Relaxed surfaces of YSiGe2 (Cmcm)

Miller indices refer to the conventional cell with roughly a = 4.0 Å, b = 20.8 Å, c = 3.9 Å. A slab's termination, or an adsorbate's site, needn't be the most stable one. Unless it was free, the lattice is the bulk crystal's, which may come from another functional.

A (041) slab (16 Ge, 8 Si and 8 Y atoms), relaxed in r2SCAN+rVV10:
32
Lattice="3.9648 0 0 1.9824 13.0037 0 0 0 27.7678" pbc="T T F"
Si 1.982 4.18 8.113
Ge 1.982 11.417 8.848
Y 3.965 2.208 8.977
Ge 3.965 8.874 9.181
Ge 1.982 0.014 9.32
Y 3.965 5.909 9.418
Si 1.982 3.95 10.444
Ge 1.982 7.794 10.689
Ge 3.965 10.752 10.803
Si 1.982 1.702 11.169
Y 1.982 12.661 12.044
Ge 3.965 6.592 12.347
Ge 1.982 9.61 12.378
Y 3.965 3.605 12.571
Si 1.982 1.625 13.545
Ge 3.965 8.553 13.841
Ge 1.982 5.428 13.927
Si 3.965 12.356 14.223
Y 1.982 10.376 15.197
Ge 3.965 4.371 15.389
Ge 1.982 7.389 15.421
Y 3.965 1.321 15.723
Si 3.965 12.279 16.599
Ge 1.982 3.229 16.965
Ge 3.965 6.187 17.079
Si 3.965 10.031 17.324
Ge 1.982 0.964 18.448
Y 1.982 8.072 18.35
Ge 1.982 5.107 18.587
Y 1.982 11.773 18.79
Ge 3.965 2.564 18.92
Si 3.965 9.801 19.654

A (041) slab (32 Ge, 16 Si and 16 Y atoms), relaxed in r2SCAN+rVV10 with the first 24 atoms held:
64
Lattice="7.9297 0 0 1.9824 13.0037 0 0 0 27.3768" pbc="T T F"
Y 1.982 12.668 12.086
Y 5.947 12.668 12.086
Ge 1.982 9.675 12.276
Ge 5.947 9.675 12.276
Ge 3.965 6.581 12.391
Ge 7.93 6.581 12.391
Y 3.965 3.589 12.581
Y 7.93 3.589 12.581
Si 1.982 1.624 13.525
Si 5.947 1.624 13.525
Ge 1.982 5.408 13.916
Ge 5.947 5.408 13.916
Ge 3.965 8.573 13.852
Ge 7.93 8.573 13.852
Si 3.965 12.357 14.243
Si 7.93 12.357 14.243
Y 1.982 10.392 15.187
Y 5.947 10.392 15.187
Ge 1.982 7.4 15.377
Ge 5.947 7.4 15.377
Ge 3.965 4.306 15.492
Ge 7.93 4.306 15.492
Y 3.965 1.313 15.682
Y 7.93 1.313 15.682
Ge 1.989 9.982 7.333
Si 5.966 4.13 8.096
Si 1.966 4.255 8.112
Ge 5.952 8.016 8.427
Ge 5.952 11.43 8.824
Y 7.942 2.242 8.966
Y 3.952 2.305 8.955
Ge 3.697 9.088 9.024
Ge 8.206 9.093 9.023
Ge 1.977 11.813 9.028
Ge 2.085 0.105 9.302
Ge 5.842 0.126 9.276
Y 3.989 5.935 9.431
Y 7.904 5.935 9.44
Si 1.978 3.993 10.443
Si 5.955 3.978 10.434
Ge 1.983 7.783 10.651
Ge 7.869 10.784 10.844
Ge 4.023 10.77 10.851
Ge 5.948 7.592 11
Si 1.978 1.744 11.165
Si 5.952 1.736 11.173
Si 3.965 12.341 16.634
Si 7.93 12.341 16.634
Ge 3.986 6.259 16.995
Ge 7.907 6.261 16.991
Si 3.965 10.069 17.313
Si 7.931 10.069 17.312
Ge 1.969 2.952 17.522
Ge 5.935 2.974 17.517
Y 1.983 8.128 18.345
Y 5.947 8.119 18.366
Ge 1.978 5.228 18.452
Ge 5.945 5.225 18.509
Ge 3.958 1.795 18.629
Ge 7.902 1.788 18.629
Y 1.984 11.858 18.769
Y 5.949 11.859 18.761
Si 3.966 9.918 19.644
Si 7.93 9.917 19.644

A (061) slab (20 Ge, 10 Si and 10 Y atoms), relaxed in r2SCAN+rVV10 with the first 18 atoms held:
40
Lattice="3.9648 0 0 1.9824 15.5907 0 0 0 30.2519" pbc="T T F"
Ge 1.982 1.901 12.256
Ge 3.965 5.015 12.823
Y 1.982 13.128 13.172
Ge 3.965 0.507 13.581
Si 3.965 11.015 13.706
Si 3.965 8.646 13.959
Ge 1.982 3.562 14.084
Y 1.982 6.533 14.493
Ge 3.965 14.645 14.842
Ge 3.965 2.168 15.41
Y 1.982 10.281 15.759
Ge 1.982 13.251 16.168
Si 3.965 8.168 16.293
Si 3.965 5.799 16.546
Ge 1.982 0.716 16.671
Y 1.982 3.686 17.08
Ge 3.965 11.798 17.429
Ge 1.982 14.912 17.996
Ge 1.982 8.884 8.789
Si 3.965 14.619 8.911
Y 1.982 12.503 9.339
Ge 3.965 10.254 9.365
Ge 1.982 6.75 10.198
Y 3.965 0.473 10.532
Ge 3.965 3.369 10.997
Si 3.965 13.975 11.162
Si 3.965 11.63 11.407
Ge 3.965 7.255 11.718
Y 1.982 9.504 11.895
Y 1.982 7.31 18.357
Ge 3.965 9.558 18.533
Si 3.965 5.184 18.845
Si 3.965 2.839 19.09
Ge 3.965 13.445 19.255
Y 1.982 0.749 19.72
Ge 1.982 10.064 20.053
Y 1.982 4.311 20.913
Ge 3.965 6.559 20.887
Si 3.965 2.195 21.341
Ge 1.982 7.93 21.463

A (010) slab (8 Ge, 4 Si and 4 Y atoms), relaxed in r2SCAN+rVV10 with the first 8 atoms held:
16
Lattice="3.8464 0 0 0 3.9648 0 0 0 34.0118" pbc="T T F"
Ge 2.885 0 13.407
Ge 0.962 1.982 13.364
Ge 0.962 1.982 15.834
Ge 2.885 0 15.878
Y 2.885 1.982 18.134
Si 0.962 0 19.16
Si 2.885 0 20.566
Y 0.962 1.982 21.591
Y 2.885 0 7.897
Si 0.962 1.982 8.631
Si 2.885 1.982 10.092
Y 0.962 0 11.124
Ge 0.962 0 23.873
Ge 2.885 1.982 23.944
Ge 0.962 0 26.374
Ge 2.885 1.982 26.436

A (021) slab (12 Ge, 6 Si and 6 Y atoms), relaxed in r2SCAN+rVV10:
24
Lattice="3.9648 0 0 1.9824 11.1675 0 0 0 25.1634" pbc="T T F"
Ge 1.982 2.194 7.729
Si 1.982 8.521 7.843
Ge 1.982 4.451 8.641
Y 3.965 10.517 8.6
Y 3.965 6.713 9.18
Ge 3.965 1.44 9.421
Si 1.982 8.871 10.14
Ge 3.965 3.789 10.184
Ge 1.982 0.813 11.284
Si 1.982 6.887 11.425
Ge 1.982 3.098 12.172
Y 3.965 9.165 12.295
Y 3.965 5.221 12.868
Ge 3.965 0.12 12.991
Si 1.982 7.499 13.738
Ge 3.965 2.405 13.88
Si 1.982 5.515 15.024
Ge 3.965 10.598 14.98
Ge 1.982 1.779 15.742
Y 3.965 7.673 15.983
Ge 1.982 9.935 16.523
Y 3.965 3.869 16.563
Si 1.982 5.865 17.32
Ge 3.965 1.025 17.434

A (131) slab (20 Ge, 10 Si and 10 Y atoms), relaxed in r2SCAN+rVV10:
40
Lattice="5.524 0 0 1.2554 11.2724 0 0 0 26.4943" pbc="T T F"
Ge 0.916 2.943 7.719
Ge 3.481 2.946 7.731
Si 3.48 10.586 7.666
Y 4.95 0.34 8.096
Y 4.831 7.969 8.184
Si 2.069 8.936 8.443
Ge 3.613 5.239 8.597
Ge 0.74 5.251 8.613
Ge 0.846 1.952 10.185
Ge 3.595 1.967 10.204
Si 6.261 9.665 10.301
Y 2.177 6.912 10.625
Y 3.484 10.606 10.681
Ge 0.82 4.256 11.063
Ge 3.609 4.285 11.085
Si 4.929 7.856 11.063
Ge 3.664 0.914 12.81
Ge 0.93 0.956 12.837
Si 3.589 8.635 12.873
Y 5.033 5.861 13.245
Y 6.35 9.584 13.249
Si 2.27 6.811 13.621
Ge 3.673 3.217 13.657
Ge 0.939 3.259 13.684
Si 0.93 7.589 15.431
Ge 2.25 11.161 15.41
Ge 5.039 11.189 15.431
Y 2.375 4.84 15.813
Y 3.682 8.533 15.87
Si 5.122 5.78 16.193
Ge 1.009 2.206 16.29
Ge 3.758 2.221 16.309
Ge 2.246 10.207 17.898
Ge 5.119 10.194 17.882
Si 3.79 6.509 18.051
Y 1.028 7.476 18.311
Y 5.178 3.833 18.398
Ge 1.122 1.227 18.764
Ge 3.688 1.23 18.775
Si 2.379 4.859 18.829

A (170) slab (20 Ge, 10 Si and 10 Y atoms), relaxed in r2SCAN+rVV10:
40
Lattice="3.8464 0 0 0 17.3921 0 0 0 28.8992" pbc="T T F"
Ge 0.962 15.519 8.377
Si 2.885 9.823 8.983
Ge 2.885 14.294 9.533
Y 0.962 11.969 9.579
Ge 2.885 17.016 9.767
Y 2.885 6.868 10.013
Si 0.962 9.013 10.078
Ge 2.885 4.069 10.436
Ge 0.962 0.701 11.32
Si 2.885 12.964 11.599
Ge 0.962 5.4 11.669
Y 0.962 15.22 11.884
Ge 2.885 2.284 12.109
Y 2.885 9.99 12.196
Si 0.962 12.158 12.668
Ge 2.885 7.122 12.915
Ge 0.962 4.001 13.694
Si 2.885 16.244 13.873
Ge 0.962 8.71 14.109
Y 0.962 1.04 14.249
Y 2.885 13.203 14.65
Ge 2.885 5.533 14.79
Si 0.962 15.391 15.026
Ge 2.885 10.242 15.205
Ge 0.962 7.121 15.984
Si 2.885 2.085 16.231
Y 0.962 4.253 16.704
Ge 0.962 11.959 16.79
Y 2.885 16.414 17.015
Ge 2.885 8.842 17.23
Si 0.962 1.278 17.3
Ge 2.885 13.542 17.579
Ge 0.962 10.173 18.463
Si 2.885 5.23 18.821
Y 0.962 7.375 18.886
Ge 0.962 14.618 19.132
Y 2.885 2.274 19.321
Ge 0.962 17.341 19.366
Si 0.962 4.42 19.916
Ge 2.885 16.115 20.522

A (010) slab (32 Ge, 16 Si and 16 Y atoms), relaxed in r2SCAN+rVV10:
64
Lattice="3.9648 0 0 0 15.3855 0 0 0 33.8418" pbc="T T F"
Ge 1.917 4.477 6.913
Ge 1.917 1.369 7.028
Ge 3.899 7.471 7.109
Ge 3.899 10.078 7.132
Ge 3.899 2.956 7.76
Ge 1.917 6.675 8.468
Ge 1.917 10.724 8.522
Ge 1.917 14.637 8.503
Y 3.899 12.679 9.769
Y 3.899 1.106 9.977
Y 3.899 4.865 9.987
Y 3.899 8.727 9.978
Si 1.917 10.679 10.946
Si 1.917 2.994 10.999
Si 1.917 6.819 11.012
Si 1.917 14.59 10.961
Si 1.917 12.631 12.26
Si 1.917 1.078 12.398
Si 1.917 4.903 12.385
Si 1.917 8.762 12.359
Y 3.899 10.711 13.319
Y 3.899 2.991 13.403
Y 3.899 6.839 13.367
Y 3.899 14.535 13.358
Ge 1.917 3.006 15.627
Ge 1.917 6.834 15.614
Ge 3.899 8.786 15.634
Ge 1.917 10.681 15.603
Ge 3.899 12.615 15.65
Ge 1.917 14.552 15.634
Ge 3.899 1.057 15.661
Ge 3.899 4.925 15.659
Ge 3.899 1.096 18.127
Ge 1.917 2.99 18.09
Ge 3.899 4.93 18.119
Ge 1.917 6.863 18.075
Ge 3.899 8.759 18.105
Ge 1.917 10.707 18.082
Ge 3.899 12.61 18.128
Ge 1.917 14.536 18.104
Y 1.917 4.928 20.338
Y 1.917 1.079 20.391
Y 1.917 8.773 20.365
Y 1.917 12.637 20.415
Si 3.899 3.012 21.345
Si 3.899 6.839 21.351
Si 3.899 10.694 21.376
Si 3.899 14.559 21.482
Si 3.899 4.929 22.739
Si 3.899 8.752 22.724
Si 3.899 1.135 22.781
Si 3.899 12.608 22.795
Y 1.917 6.802 23.75
Y 1.917 3.04 23.765
Y 1.917 10.658 23.759
Y 1.917 14.607 23.972
Ge 3.899 1.184 25.238
Ge 3.899 12.658 25.22
Ge 3.899 8.606 25.268
Ge 1.917 4.892 25.98
Ge 1.917 9.394 26.63
Ge 1.917 12.002 26.607
Ge 3.899 3.303 26.71
Ge 3.899 6.415 26.826
